Relaxed point defects in Bi4Sb2S9 (C2/c)

Each is one defect in a periodic cell, named by the atoms that it adds and removes. Nearby atoms may have rearranged, and its site needn't be the most stable one. Unless it was free, the lattice is the bulk crystal's, which may come from another functional.

Sn in place of one Bi atom (Bi23S54Sb12Sn, charge +1), relaxed in HSE06:
90
Lattice="11.3984 0 0.245 5.6992 11.5477 0.1225 0.2512 0 18.9568" pbc="T T T"
Bi 9.555 0.062 0.538
Bi 3.898 3.888 0.494
Bi 9.424 7.758 0.565
S 5.974 5.062 1.542
S 11.683 1.148 1.598
S 11.568 8.825 1.554
S 7.561 9.566 1.591
S 7.567 1.9 1.698
S 13.214 5.692 1.791
S 3.76 1.103 1.939
S 9.41 4.984 2.105
S 15.073 8.787 2.102
Sb 5.568 7.685 3.036
Sb 11.289 3.822 3.226
Sb 11.35 11.519 3.187
Bi 7.659 11.379 3.531
Bi 7.633 3.71 3.589
Bi 13.297 7.548 3.633
S 4.027 6.409 4.484
S 9.773 10.218 4.612
S 9.746 2.538 4.686
S 5.724 9.51 4.819
S 5.807 1.733 4.858
S 11.468 5.632 4.978
S 1.745 2.5 5.124
S 7.519 6.488 5.167
S 13.211 10.185 5.436
Bi 3.89 3.687 6.097
Bi 9.617 7.638 6.308
Bi 15.315 11.387 6.512
Sb 5.949 7.725 6.625
Sb 11.649 3.895 6.804
Sb 11.619 11.498 6.802
S 13.587 5.049 7.844
S 7.819 8.887 7.769
S 7.796 1.098 7.852
S 3.997 1.929 8.04
S 5.738 5.033 8.048
S 9.738 5.807 8.198
S 11.201 1.304 8.413
S 11.277 8.98 8.398
S 15.52 9.637 8.482
Bi 1.937 0.2 9.119
Bi 7.774 3.944 9.257
Bi 13.387 7.856 9.443
Bi 4.105 3.885 9.804
Bi 9.557 0.029 10.119
Bi 9.673 7.605 10.062
S 1.981 2.168 10.822
S 6.093 2.611 10.903
S 7.641 5.782 11.126
S 11.75 6.46 11.114
S 13.254 9.672 11.305
S 6.043 10.661 11.257
S 3.817 6.602 11.404
S 9.53 2.74 11.489
S 9.214 10.43 11.731
Sn 1.912 0.548 12.635
Sb 5.715 7.732 12.571
Sb 11.411 3.826 12.697
Sb 11.164 11.527 12.76
Bi 7.689 3.925 12.97
Bi 13.416 7.82 13.147
S 3.83 1.159 14.097
S 9.835 4.952 14.198
S 15.533 8.983 14.25
S 11.664 1.787 14.264
S 5.865 5.911 14.306
S 11.511 9.733 14.479
S 7.573 1.224 14.695
S 7.496 9.04 14.712
S 13.353 5.096 14.839
Bi 4.076 3.928 15.727
Bi 9.575 7.798 15.682
Bi 9.746 0.091 15.761
Sb 5.977 7.687 16.136
Sb 11.796 11.463 16.315
Sb 11.808 4.073 16.435
S 7.874 6.522 17.241
S 2.252 2.804 17.275
S 13.68 10.307 17.37
S 4.19 5.743 17.596
S 9.854 9.508 17.622
S 9.829 1.909 17.664
S 5.762 2.581 17.749
S 11.444 6.291 17.724
S 5.741 10.306 17.679
Bi 7.828 11.454 18.709
Bi 7.845 3.742 18.798
Bi 13.499 7.49 18.876

Sn in place of one Bi atom (Bi23S54Sb12Sn, atomic moments summing to 0.7 μB), relaxed in HSE06:
90
Lattice="11.3984 0 0.245 5.6992 11.5477 0.1225 0.2512 0 18.9568" pbc="T T T"
Bi 3.843 3.921 0.423
Bi 9.545 0.081 0.534
Bi 9.534 7.766 0.529
S 5.918 5.067 1.505
S 11.622 1.221 1.613
S 11.612 8.914 1.603
S 7.539 1.918 1.669
S 7.531 9.609 1.658
S 13.222 5.76 1.784
S 3.714 1.167 1.943
S 9.406 5.025 2.077
S 15.103 8.868 2.179
Sb 5.608 0.018 3.063
Sb 5.598 7.721 3.063
Sb 11.299 3.868 3.194
Bi 7.63 3.734 3.548
Bi 7.628 11.426 3.534
Bi 13.323 7.589 3.652
S 4.043 6.426 4.504
S 9.749 2.572 4.64
S 9.753 10.268 4.626
S 5.773 1.794 4.863
S 5.766 9.505 4.861
S 11.471 5.652 4.986
S 1.778 2.569 5.091
S 7.488 6.44 5.201
S 13.203 10.274 5.349
Bi 3.896 3.736 6.179
Bi 9.607 7.602 6.308
Bi 15.315 11.441 6.462
Sb 5.93 7.709 6.654
Sb 11.624 3.866 6.781
Sb 11.625 11.546 6.779
S 7.813 1.148 7.802
S 7.819 8.855 7.793
S 13.523 5.014 7.904
S 3.99 1.917 8.061
S 5.614 5.079 8.208
S 9.699 5.767 8.172
S 11.269 1.263 8.392
S 11.306 8.93 8.352
S 15.434 9.629 8.352
Bi 1.962 0.115 9.184
Bi 7.686 3.943 9.286
Bi 13.398 7.795 9.414
Bi 3.976 3.777 9.905
Bi 9.685 7.597 10.035
Bi 15.334 11.492 10.191
S 1.98 1.968 11.005
S 6.054 2.625 10.969
S 7.668 5.78 11.147
S 11.77 6.443 11.081
S 6.037 10.439 11.103
S 13.34 9.625 11.278
S 3.851 6.555 11.403
S 9.537 2.685 11.537
S 9.448 10.358 11.579
Sb 5.739 7.715 12.561
Sb 11.438 3.818 12.669
Sb 11.346 11.507 12.681
Sn 2.07 0.192 12.812
Bi 7.749 3.946 13.015
Bi 13.449 7.777 13.13
S 4.072 1.204 14.022
S 9.879 5.078 14.131
S 15.55 8.956 14.25
S 5.895 5.907 14.333
S 11.638 1.988 14.437
S 11.579 9.728 14.463
S 7.596 1.254 14.67
S 7.562 9.02 14.688
S 13.323 5.096 14.8
Bi 4.048 3.951 15.656
Bi 9.738 0.11 15.755
Bi 9.685 7.817 15.756
Sb 6.034 7.693 16.133
Sb 11.778 3.793 16.242
Sb 11.768 11.503 16.264
S 2.274 2.656 17.129
S 7.929 6.534 17.253
S 13.663 10.354 17.36
S 4.12 5.766 17.527
S 9.819 1.929 17.638
S 9.818 9.621 17.641
S 5.741 2.615 17.707
S 5.738 10.33 17.685
S 11.421 6.46 17.792
Bi 7.811 3.77 18.778
Bi 7.817 11.464 18.767
Bi 13.495 7.601 18.881

Sn in place of one Bi atom (Bi23S54Sb12Sn, charge -1), relaxed in HSE06:
90
Lattice="11.3984 0 0.245 5.6992 11.5477 0.1225 0.2512 0 18.9568" pbc="T T T"
Bi 3.825 3.924 0.412
Bi 9.534 0.067 0.52
Bi 9.555 7.794 0.544
S 5.91 5.065 1.491
S 11.604 1.216 1.619
S 11.632 8.94 1.62
S 7.526 1.911 1.671
S 7.532 9.622 1.674
S 13.236 5.78 1.79
S 3.701 1.173 1.946
S 9.406 5.019 2.062
S 15.108 8.885 2.205
Sb 5.599 0.02 3.062
Sb 5.609 7.727 3.07
Sb 11.306 3.869 3.183
Bi 7.621 3.741 3.531
Bi 7.617 11.442 3.543
Bi 13.323 7.594 3.667
S 4.048 6.433 4.508
S 9.746 2.584 4.626
S 9.741 10.273 4.62
S 5.753 1.811 4.856
S 5.774 9.501 4.866
S 11.471 5.648 4.984
S 1.789 2.59 5.081
S 7.487 6.433 5.201
S 13.181 10.3 5.312
Bi 3.912 3.758 6.196
Bi 9.607 7.591 6.311
Bi 15.306 11.465 6.431
Sb 5.922 0.022 6.647
Sb 5.933 7.705 6.668
Sb 11.62 3.852 6.785
S 7.807 1.182 7.758
S 7.827 8.862 7.781
S 13.509 5.005 7.913
S 4.01 1.928 8.048
S 5.593 5.097 8.226
S 9.7 5.775 8.18
S 11.314 8.924 8.344
S 15.367 9.616 8.266
S 11.298 1.227 8.354
Bi 1.997 0.108 9.246
Bi 7.664 3.957 9.287
Bi 13.395 7.782 9.419
Bi 3.922 3.732 9.933
Bi 9.675 7.645 10.041
Bi 15.369 11.443 10.147
S 6.024 10.294 10.931
S 6.042 2.63 10.966
S 1.987 1.956 11.053
S 7.662 5.787 11.149
S 11.751 6.482 11.091
S 13.374 9.618 11.266
S 3.842 6.537 11.419
S 9.493 10.364 11.508
S 9.543 2.677 11.551
Sb 5.728 7.691 12.561
Sb 11.352 11.52 12.622
Sb 11.439 3.825 12.678
Sn 2.03 0.087 12.967
Bi 7.754 3.948 13.015
Bi 13.447 7.798 13.143
S 4.213 1.264 14.023
S 9.858 5.131 14.116
S 5.871 5.872 14.338
S 15.564 8.944 14.266
S 11.566 9.731 14.435
S 11.596 2.093 14.497
S 7.653 1.255 14.661
S 7.594 8.925 14.724
S 13.29 5.141 14.826
Bi 3.996 3.925 15.635
Bi 9.755 0.101 15.758
Bi 9.724 7.795 15.771
Sb 6.061 7.625 16.156
Sb 11.753 11.546 16.193
Sb 11.713 3.853 16.268
S 2.218 2.68 17.145
S 7.97 6.486 17.275
S 13.663 10.369 17.341
S 4.091 5.759 17.527
S 9.821 1.927 17.643
S 9.808 9.63 17.648
S 5.725 2.622 17.693
S 5.745 10.31 17.714
S 11.457 6.501 17.845
Bi 7.802 3.759 18.771
Bi 7.813 11.467 18.77
Bi 13.535 7.638 18.894

Ge in place of one Bi atom (Bi23GeS54Sb12, charge +1), loosely relaxed in r2SCAN+rVV10:
90
Lattice="11.3984 0 0.245 5.6992 11.5477 0.1225 0.2512 0 18.9568" pbc="T T T"
Bi 3.795 3.931 0.429
Bi 9.543 7.713 0.581
Bi 15.166 11.514 0.765
S 5.916 5.072 1.472
S 7.449 1.861 1.623
S 13.185 5.729 1.727
S 11.627 8.915 1.665
S 11.614 1.103 1.788
S 7.603 9.547 1.802
S 9.371 4.919 1.923
S 3.661 1.184 2.054
S 15.117 8.781 2.127
Sb 5.681 7.649 3.004
Sb 5.626 0.1 3.136
Sb 11.317 3.757 3.087
Bi 7.585 3.724 3.54
Bi 13.237 7.536 3.618
Bi 7.536 11.465 3.663
S 4.016 6.284 4.484
S 9.717 2.539 4.619
S 11.372 5.685 4.821
S 5.64 9.42 4.866
S 9.812 10.336 4.854
S 5.84 1.837 4.991
S 1.719 2.622 4.951
S 7.503 6.404 5.083
S 13.168 10.198 5.438
Bi 3.863 3.901 5.9
Bi 9.61 7.618 6.227
Bi 15.238 11.394 6.466
Sb 11.543 3.964 6.701
Sb 5.978 7.646 6.68
Sb 11.472 11.352 6.875
S 7.854 8.9 7.715
S 13.527 5.047 7.82
S 5.734 4.659 7.966
S 7.845 0.929 8.108
S 9.706 5.756 8.16
S 3.504 1.533 8.27
S 11.296 8.917 8.279
S 15.536 9.569 8.345
S 11.241 1.596 8.513
Bi 7.878 3.743 9.306
Ge 1.641 1.026 9.422
Bi 13.398 7.749 9.404
Bi 4.037 3.729 9.804
Bi 9.539 7.663 9.997
Bi 15.424 11.443 10.183
S 6.677 10.616 10.448
S 6.066 2.539 10.933
S 7.64 5.738 11.09
S 11.685 6.55 11.101
S 13.389 9.662 11.237
S 2.012 2.225 11.29
S 3.816 6.484 11.33
S 9.77 10.484 11.503
S 9.474 2.622 11.628
Sb 5.736 7.669 12.445
Sb 11.631 11.536 12.744
Sb 11.359 3.935 12.781
Bi 7.623 3.92 13.049
Bi 7.893 11.546 12.953
Bi 13.445 7.824 13.164
S 4.246 1.219 14.079
S 15.608 9.069 14.132
S 9.689 5.095 14.275
S 5.833 5.938 14.257
S 11.606 2.046 14.508
S 7.623 8.991 14.629
S 11.736 9.716 14.559
S 13.215 5.151 14.818
S 7.661 1.395 14.884
Bi 3.99 3.922 15.617
Bi 9.769 7.794 15.746
Bi 9.805 0.163 15.83
Sb 6.015 7.753 16.134
Sb 6.047 0.037 16.26
Sb 11.678 3.816 16.351
S 2.243 2.663 17.179
S 7.92 6.572 17.265
S 4.118 5.794 17.507
S 13.7 10.426 17.529
S 5.69 2.619 17.648
S 9.816 9.633 17.697
S 9.936 1.915 17.797
S 11.441 6.492 17.774
S 5.765 10.244 17.777
Bi 7.841 3.762 18.72
Bi 13.555 7.655 18.843
Bi 7.86 11.387 18.833

Ge in place of one Bi atom (Bi23GeS54Sb12, atomic moments summing to 0.7 μB), relaxed in r2SCAN+rVV10:
90
Lattice="11.3984 0 0.245 5.6992 11.5477 0.1225 0.2512 0 18.9568" pbc="T T T"
Bi 3.816 3.924 0.434
Bi 9.498 0.042 0.598
Bi 9.513 7.755 0.579
S 5.916 5.094 1.494
S 11.604 1.192 1.682
S 7.509 1.907 1.659
S 11.603 8.921 1.661
S 7.552 9.586 1.696
S 13.223 5.741 1.782
S 3.7 1.182 1.958
S 9.403 5.005 2.025
S 15.1 8.846 2.177
Sb 5.634 0.032 3.067
Sb 5.637 7.669 3.054
Sb 11.327 3.827 3.168
Bi 7.585 3.775 3.561
Bi 7.586 11.448 3.596
Bi 13.305 7.559 3.7
S 4.05 6.375 4.54
S 9.711 2.564 4.646
S 9.762 10.3 4.701
S 5.792 1.832 4.917
S 5.742 9.506 4.869
S 11.457 5.653 4.978
S 1.703 2.535 5.062
S 7.519 6.447 5.153
S 13.173 10.244 5.343
Bi 3.853 3.679 6.177
Bi 9.647 7.65 6.268
Bi 15.287 11.418 6.38
Sb 5.981 7.722 6.711
Sb 11.533 3.85 6.81
Sb 11.573 11.518 6.85
S 7.884 8.957 7.766
S 7.834 1.105 7.895
S 13.466 4.965 7.974
S 3.821 1.782 8.098
S 5.597 4.978 8.152
S 9.679 5.789 8.183
S 11.383 1.251 8.343
S 11.315 8.934 8.339
S 15.413 9.585 8.29
Ge 1.791 0.456 9.267
Bi 7.74 3.907 9.253
Bi 13.396 7.732 9.414
Bi 3.939 3.735 9.918
Bi 9.571 7.703 10.027
Bi 15.432 11.421 10.17
S 6.309 10.322 10.746
S 1.892 1.981 11.025
S 6.058 2.579 10.957
S 7.63 5.79 11.129
S 11.685 6.532 11.141
S 13.4 9.639 11.254
S 3.812 6.497 11.382
S 9.629 10.508 11.395
S 9.535 2.687 11.502
Sb 5.816 0.02 12.502
Sb 5.739 7.668 12.495
Sb 11.441 3.87 12.659
Bi 2.082 0.022 12.839
Bi 7.71 3.918 13.02
Bi 13.42 7.804 13.175
S 4.181 1.274 13.972
S 9.829 5.108 14.157
S 15.584 9.01 14.219
S 5.88 5.883 14.304
S 11.607 2.016 14.448
S 11.592 9.719 14.45
S 7.628 8.962 14.634
S 7.631 1.31 14.723
S 13.289 5.128 14.792
Bi 4.044 3.93 15.625
Bi 9.772 0.111 15.772
Bi 9.773 7.785 15.754
Sb 6.02 7.707 16.137
Sb 11.708 3.824 16.277
Sb 11.714 11.546 16.275
S 2.251 2.672 17.156
S 7.938 6.536 17.268
S 13.645 10.391 17.417
S 4.118 5.798 17.513
S 9.856 1.934 17.696
S 5.742 2.62 17.669
S 9.817 9.638 17.662
S 5.742 10.289 17.71
S 11.444 6.466 17.805
Bi 7.852 3.782 18.742
Bi 7.841 11.45 18.774
Bi 13.536 7.645 18.885

Ge in place of one Bi atom (Bi47GeS108Sb24, charge -1), relaxed in r2SCAN+rVV10:
180
Lattice="0 -15.3969 0 -17.0976 -3.8492 -0.3675 -0.2512 0 -18.9568" pbc="T T T"
Bi -13.54 -15.335 -18.895
Bi -13.546 -7.639 -18.891
Bi -7.845 -11.482 -18.768
Bi -7.836 -3.782 -18.758
Bi -2.14 -15.333 -18.645
Bi -2.144 -7.634 -18.645
S -17.135 -18.018 -17.94
S -17.134 -10.32 -17.945
S -11.434 -14.174 -17.819
S -15.521 -13.504 -17.798
S -11.44 -6.475 -17.813
S -15.523 -5.802 -17.795
S -9.819 -17.345 -17.673
S -5.743 -10.317 -17.697
S -9.817 -9.641 -17.674
S -5.731 -2.611 -17.69
S -4.127 -13.497 -17.553
S -4.126 -5.794 -17.545
S -13.641 -18.09 -17.425
S -13.642 -10.388 -17.431
S -7.936 -14.236 -17.298
S -7.944 -6.534 -17.301
S -2.243 -10.39 -17.185
S -2.241 -2.688 -17.18
Sb -11.71 -11.548 -16.292
Sb -11.71 -3.853 -16.285
Sb -6.009 -15.4 -16.156
Sb -6.017 -7.697 -16.166
Sb -0.31 -11.552 -16.035
Sb -0.313 -3.862 -16.038
Bi -15.453 -11.646 -15.896
Bi -15.458 -3.948 -15.889
Bi -9.749 -15.493 -15.77
Bi -9.755 -7.795 -15.766
Bi -4.052 -11.644 -15.65
Bi -4.049 -3.94 -15.641
S -13.304 -12.817 -14.806
S -13.306 -5.127 -14.801
S -7.605 -16.679 -14.672
S -7.607 -8.98 -14.676
S -1.911 -12.837 -14.559
S -17.282 -5.878 -14.599
S -1.913 -5.144 -14.564
S -11.586 -17.42 -14.469
S -11.568 -9.733 -14.476
S -15.576 -16.678 -14.289
S -5.88 -13.57 -14.343
S -15.566 -8.999 -14.293
S -5.891 -5.872 -14.347
S -0.187 -9.727 -14.219
S -9.871 -12.85 -14.142
S -9.89 -5.141 -14.136
S -4.167 -8.981 -14.026
S -4.136 -1.272 -14.021
Bi -13.414 -15.503 -13.16
Bi -13.44 -7.791 -13.181
Bi -7.747 -3.948 -13.052
Bi -7.729 -11.651 -13.047
Bi -1.982 -15.474 -12.891
Bi -2.02 -7.794 -12.929
Sb -17.154 -15.427 -12.768
Sb -17.12 -7.7 -12.766
Sb -11.468 -11.568 -12.657
Sb -11.495 -3.853 -12.64
Sb -5.725 -15.409 -12.525
Sb -5.757 -7.706 -12.531
S -15.216 -6.504 -11.674
S -15.243 -14.253 -11.624
S -9.546 -10.405 -11.507
S -9.555 -2.701 -11.506
S -3.815 -14.25 -11.369
S -3.834 -6.539 -11.396
S -13.438 -17.374 -11.316
S -13.34 -9.638 -11.27
S -7.654 -5.8 -11.153
S -11.77 -14.167 -11.129
S -7.641 -13.504 -11.15
S -11.738 -6.469 -11.15
S -6.039 -10.327 -11.01
S -1.95 -9.651 -11.027
S -6.044 -2.62 -11.012
S -1.93 -1.958 -11.018
S -0.289 -14.193 -10.864
S -0.334 -6.476 -10.895
Bi -15.313 -11.473 -10.193
Ge -15.443 -3.663 -10.164
Bi -9.661 -15.33 -10.086
Bi -9.645 -7.644 -10.063
Bi -3.929 -11.486 -9.938
Bi -3.932 -3.768 -9.942
Bi -13.467 -15.554 -9.424
Bi -13.458 -7.706 -9.438
Bi -7.717 -11.629 -9.282
Bi -7.717 -3.925 -9.28
Bi -2.01 -7.77 -9.16
Bi -1.91 -15.483 -9.13
S -16.997 -12.782 -8.468
S -16.899 -5.131 -8.534
S -15.483 -17.337 -8.407
S -11.312 -16.655 -8.365
S -15.404 -9.592 -8.325
S -11.352 -8.888 -8.334
S -9.711 -13.458 -8.204
S -5.607 -12.779 -8.205
S -9.691 -5.759 -8.201
S -5.61 -5.086 -8.214
S -3.994 -9.603 -8.069
S -3.996 -1.899 -8.069
S -13.523 -12.712 -7.961
S -13.434 -4.983 -7.977
S -7.814 -16.557 -7.84
S -7.823 -8.868 -7.829
S -2.111 -12.712 -7.701
S -2.108 -4.99 -7.724
Sb -11.603 -11.539 -6.836
Sb -11.563 -3.842 -6.803
Sb -5.893 -15.394 -6.698
Sb -5.901 -7.694 -6.693
Sb -0.164 -11.567 -6.58
Sb -0.185 -3.822 -6.583
Bi -15.307 -3.797 -6.539
Bi -15.332 -11.454 -6.428
Bi -9.634 -15.317 -6.311
Bi -9.64 -7.612 -6.299
Bi -3.912 -11.449 -6.16
Bi -3.929 -3.753 -6.179
S -13.178 -17.963 -5.35
S -13.182 -10.266 -5.326
S -7.494 -14.127 -5.206
S -7.488 -6.419 -5.2
S -17.138 -17.236 -5.129
S -1.763 -10.267 -5.081
S -1.78 -2.558 -5.083
S -11.466 -13.373 -5.015
S -11.434 -5.678 -4.971
S -5.766 -9.527 -4.873
S -5.763 -1.829 -4.877
S -15.428 -14.129 -4.805
S -15.437 -6.423 -4.8
S -0.074 -5.676 -4.76
S -9.743 -10.271 -4.677
S -4.037 -14.12 -4.556
S -4.041 -6.426 -4.553
S -9.726 -2.539 -4.626
Bi -13.287 -15.323 -3.714
Bi -13.287 -7.602 -3.708
Bi -7.599 -11.458 -3.583
Bi -7.592 -3.753 -3.564
Bi -1.883 -15.3 -3.461
Bi -1.891 -7.609 -3.461
Sb -17.03 -15.407 -3.322
Sb -17.026 -7.707 -3.315
Sb -11.34 -11.552 -3.194
Sb -11.335 -3.835 -3.176
Sb -5.626 -15.397 -3.062
Sb -5.632 -7.697 -3.06
S -15.098 -16.566 -2.173
S -15.098 -8.87 -2.173
S -9.411 -12.713 -2.051
S -9.407 -4.991 -2.019
S -3.707 -8.863 -1.924
S -3.699 -1.164 -1.93
S -13.222 -13.458 -1.81
S -13.222 -5.756 -1.798
S -11.6 -16.627 -1.656
S -7.527 -9.605 -1.682
S -11.605 -8.933 -1.657
S -7.501 -1.899 -1.666
S -1.822 -13.448 -1.555
S -1.828 -5.754 -1.558
S -5.91 -12.781 -1.536
S -5.905 -5.087 -1.522
S -0.213 -8.93 -1.413
S -0.21 -1.23 -1.412
Bi -15.2 -11.622 -0.709
Bi -15.2 -3.919 -0.705
Bi -9.497 -15.464 -0.584
Bi -9.504 -7.762 -0.585
Bi -3.806 -11.614 -0.461
Bi -3.801 -3.917 -0.455

Ge in place of one Bi atom (Bi23GeS54Sb12, charge +1), relaxed in HSE06:
90
Lattice="11.3984 0 0.245 5.6992 11.5477 0.1225 0.2512 0 18.9568" pbc="T T T"
Bi 3.831 3.933 0.39
Bi 9.569 7.735 0.56
Bi 15.215 11.537 0.752
S 5.921 5.063 1.445
S 7.46 1.881 1.635
S 11.634 8.906 1.649
S 13.194 5.74 1.742
S 11.625 1.1 1.78
S 7.614 9.563 1.817
S 9.369 4.937 1.957
S 3.665 1.19 2.112
S 15.121 8.781 2.178
Sb 5.649 7.659 3.038
Sb 11.281 3.795 3.095
Sb 5.606 0.098 3.18
Bi 7.614 3.71 3.512
Bi 13.255 7.53 3.601
Bi 7.573 11.442 3.652
S 4.012 6.3 4.481
S 9.729 2.552 4.593
S 11.377 5.66 4.827
S 9.815 10.358 4.849
S 5.637 9.385 4.878
S 5.863 1.81 4.998
S 1.718 2.642 4.954
S 7.516 6.422 5.113
S 13.153 10.204 5.472
Bi 3.831 3.922 5.877
Bi 9.604 7.607 6.25
Bi 15.211 11.39 6.484
Sb 11.572 3.965 6.667
Sb 6.022 7.661 6.668
Sb 11.516 11.407 6.872
S 7.869 8.914 7.675
S 13.534 5.041 7.768
S 5.715 4.612 7.974
S 7.847 0.926 8.074
S 9.696 5.778 8.153
S 3.481 1.524 8.287
S 11.281 8.927 8.304
S 15.554 9.589 8.322
S 11.223 1.593 8.536
Bi 7.838 3.764 9.317
Ge 1.632 1.031 9.436
Bi 13.352 7.776 9.417
Bi 4.051 3.68 9.777
Bi 9.575 7.651 9.972
Bi 15.491 11.421 10.147
S 6.689 10.619 10.427
S 6.072 2.525 10.892
S 7.633 5.72 11.079
S 11.692 6.545 11.059
S 13.385 9.65 11.23
S 1.999 2.211 11.296
S 3.819 6.497 11.352
S 9.763 10.492 11.535
S 9.455 2.612 11.653
Sb 5.7 7.655 12.458
Bi 2.225 0.027 12.827
Sb 11.292 3.901 12.796
Sb 11.593 11.536 12.772
Bi 7.636 3.942 13.019
Bi 13.473 7.853 13.122
S 4.247 1.218 14.064
S 15.611 9.076 14.087
S 9.67 5.075 14.26
S 5.838 5.965 14.264
S 11.585 2.061 14.507
S 11.72 9.738 14.553
S 7.628 8.997 14.651
S 13.212 5.138 14.842
S 7.66 1.366 14.896
Bi 3.956 3.954 15.637
Bi 9.73 7.815 15.778
Bi 9.777 0.163 15.867
Sb 6.056 7.736 16.097
Sb 11.717 3.798 16.324
Sb 11.789 11.543 16.36
S 2.248 2.648 17.14
S 7.912 6.559 17.23
S 4.115 5.786 17.507
S 13.698 10.406 17.503
S 5.689 2.624 17.665
S 9.808 9.621 17.701
S 9.935 1.895 17.799
S 11.439 6.501 17.802
S 5.762 10.251 17.821
Bi 7.802 3.738 18.742
Bi 13.531 7.625 18.872
Bi 7.831 11.377 18.876

Ge in place of one Bi atom (Bi23GeS54Sb12, atomic moments summing to 0.7 μB), relaxed in HSE06:
90
Lattice="11.3984 0 0.245 5.6992 11.5477 0.1225 0.2512 0 18.9568" pbc="T T T"
Bi 3.852 3.937 0.408
Bi 9.534 0.057 0.572
Bi 9.547 7.772 0.552
S 5.922 5.09 1.471
S 11.61 8.913 1.641
S 11.608 1.187 1.663
S 7.518 1.924 1.667
S 7.557 9.602 1.7
S 13.228 5.751 1.784
S 3.692 1.194 1.999
S 9.398 5.012 2.059
S 15.1 8.851 2.208
Sb 5.597 0.047 3.092
Sb 5.598 7.689 3.083
Sb 11.292 3.845 3.186
Bi 7.61 3.756 3.539
Bi 7.613 11.427 3.577
Bi 13.339 7.537 3.681
S 4.054 6.377 4.519
S 9.714 2.57 4.622
S 9.762 10.3 4.676
S 5.794 1.802 4.913
S 5.735 9.484 4.875
S 11.457 5.632 4.97
S 1.692 2.54 5.088
S 7.525 6.457 5.174
S 13.166 10.248 5.371
Bi 3.821 3.647 6.203
Bi 9.627 7.632 6.285
Bi 15.258 11.405 6.411
Sb 6.016 7.734 6.679
Sb 11.564 3.874 6.783
Sb 11.603 11.542 6.83
S 7.888 8.963 7.721
S 7.827 1.107 7.861
S 13.472 4.976 7.927
S 3.795 1.797 8.098
S 5.593 4.965 8.172
S 9.668 5.808 8.18
S 15.415 9.593 8.284
S 11.369 1.264 8.376
S 11.308 8.935 8.355
Ge 1.756 0.478 9.297
Bi 7.708 3.919 9.273
Bi 13.357 7.748 9.435
Bi 3.978 3.711 9.89
Bi 9.607 7.688 10.002
Bi 15.467 11.403 10.141
S 6.332 10.342 10.707
S 6.07 2.573 10.933
S 1.908 1.97 11.041
S 7.636 5.769 11.125
S 11.687 6.538 11.12
S 13.41 9.625 11.255
S 3.805 6.49 11.424
S 9.635 10.489 11.44
S 9.526 2.675 11.54
Sb 5.789 0.004 12.536
Sb 5.703 7.654 12.511
Sb 11.398 3.85 12.687
Bi 2.122 0.04 12.822
Bi 7.732 3.938 12.995
Bi 13.448 7.827 13.15
S 4.188 1.27 13.952
S 9.824 5.102 14.137
S 15.586 9.004 14.191
S 5.881 5.912 14.304
S 11.602 2.039 14.452
S 11.599 9.747 14.457
S 7.627 1.302 14.745
S 7.626 8.964 14.659
S 13.284 5.123 14.815
Bi 4.014 3.954 15.644
Bi 9.743 0.124 15.798
Bi 9.742 7.807 15.774
Sb 6.06 7.691 16.111
Sb 11.744 3.807 16.256
Sb 11.756 11.524 16.261
S 2.255 2.663 17.119
S 7.942 6.526 17.228
S 13.651 10.376 17.385
S 4.115 5.784 17.509
S 9.851 1.918 17.689
S 5.736 2.626 17.683
S 9.811 9.625 17.656
S 5.737 10.295 17.733
S 11.438 6.475 17.821
Bi 7.814 3.764 18.766
Bi 7.807 11.44 18.804
Bi 13.502 7.626 18.911

Ge in place of one Bi atom (Bi23GeS54Sb12, charge -1), relaxed in HSE06:
90
Lattice="11.3984 0 0.245 5.6992 11.5477 0.1225 0.2512 0 18.9568" pbc="T T T"
Bi 3.835 3.93 0.422
Bi 9.532 7.778 0.542
Bi 9.545 0.074 0.552
S 5.915 5.071 1.495
S 11.62 1.212 1.633
S 11.604 8.929 1.609
S 7.537 1.918 1.672
S 7.543 9.62 1.677
S 13.226 5.777 1.796
S 3.714 1.172 1.96
S 9.411 5.026 2.08
S 15.088 8.889 2.202
Sb 5.613 0.018 3.084
Sb 5.59 7.731 3.079
Sb 11.31 3.867 3.21
Bi 7.628 3.745 3.546
Bi 7.632 11.435 3.564
Bi 13.314 7.596 3.68
S 4.03 6.434 4.496
S 9.74 2.577 4.637
S 9.754 10.268 4.63
S 5.772 1.805 4.876
S 5.768 9.503 4.872
S 11.481 5.637 5
S 1.776 2.582 5.077
S 7.475 6.425 5.184
S 13.191 10.297 5.342
Bi 3.913 3.728 6.208
Bi 9.585 7.592 6.299
Bi 15.32 11.462 6.473
Sb 5.919 0.012 6.68
Sb 5.952 7.715 6.682
Sb 11.631 3.838 6.806
S 7.808 1.154 7.813
S 7.836 8.882 7.759
S 13.51 5.003 7.925
S 3.918 1.891 8.028
S 5.576 5.069 8.239
S 9.68 5.775 8.176
S 11.302 8.92 8.34
S 15.397 9.608 8.307
S 11.343 1.2 8.372
Ge 1.875 0.185 9.194
Bi 7.662 3.94 9.283
Bi 13.376 7.777 9.419
Bi 3.92 3.676 9.904
Bi 9.64 7.648 10.005
Bi 15.478 11.442 10.179
S 1.867 1.897 10.936
S 6.157 10.278 10.906
S 6.049 2.595 10.951
S 7.65 5.779 11.145
S 11.716 6.496 11.092
S 13.365 9.623 11.265
S 3.82 6.535 11.406
S 9.531 2.681 11.541
S 9.605 10.409 11.504
Sb 5.706 7.703 12.525
Sb 11.439 3.815 12.646
Sb 11.452 11.534 12.665
Bi 2.054 0.078 12.773
Bi 7.751 3.96 13.012
Bi 13.433 7.798 13.124
S 4.17 1.262 13.966
S 9.87 5.106 14.113
S 15.553 8.964 14.24
S 5.866 5.894 14.325
S 11.595 2.042 14.451
S 11.599 9.742 14.479
S 7.623 1.302 14.734
S 7.601 8.965 14.684
S 13.313 5.112 14.812
Bi 4.028 3.941 15.648
Bi 9.733 0.116 15.787
Bi 9.722 7.806 15.767
Sb 6.048 7.667 16.118
Sb 11.749 3.82 16.241
Sb 11.749 11.536 16.251
S 2.246 2.666 17.128
S 7.943 6.514 17.243
S 13.647 10.386 17.388
S 4.113 5.771 17.526
S 9.808 9.623 17.649
S 9.837 1.932 17.666
S 5.736 2.627 17.712
S 5.742 10.317 17.716
S 11.436 6.481 17.823
Bi 7.815 3.769 18.784
Bi 7.816 11.466 18.786
Bi 13.509 7.623 18.904
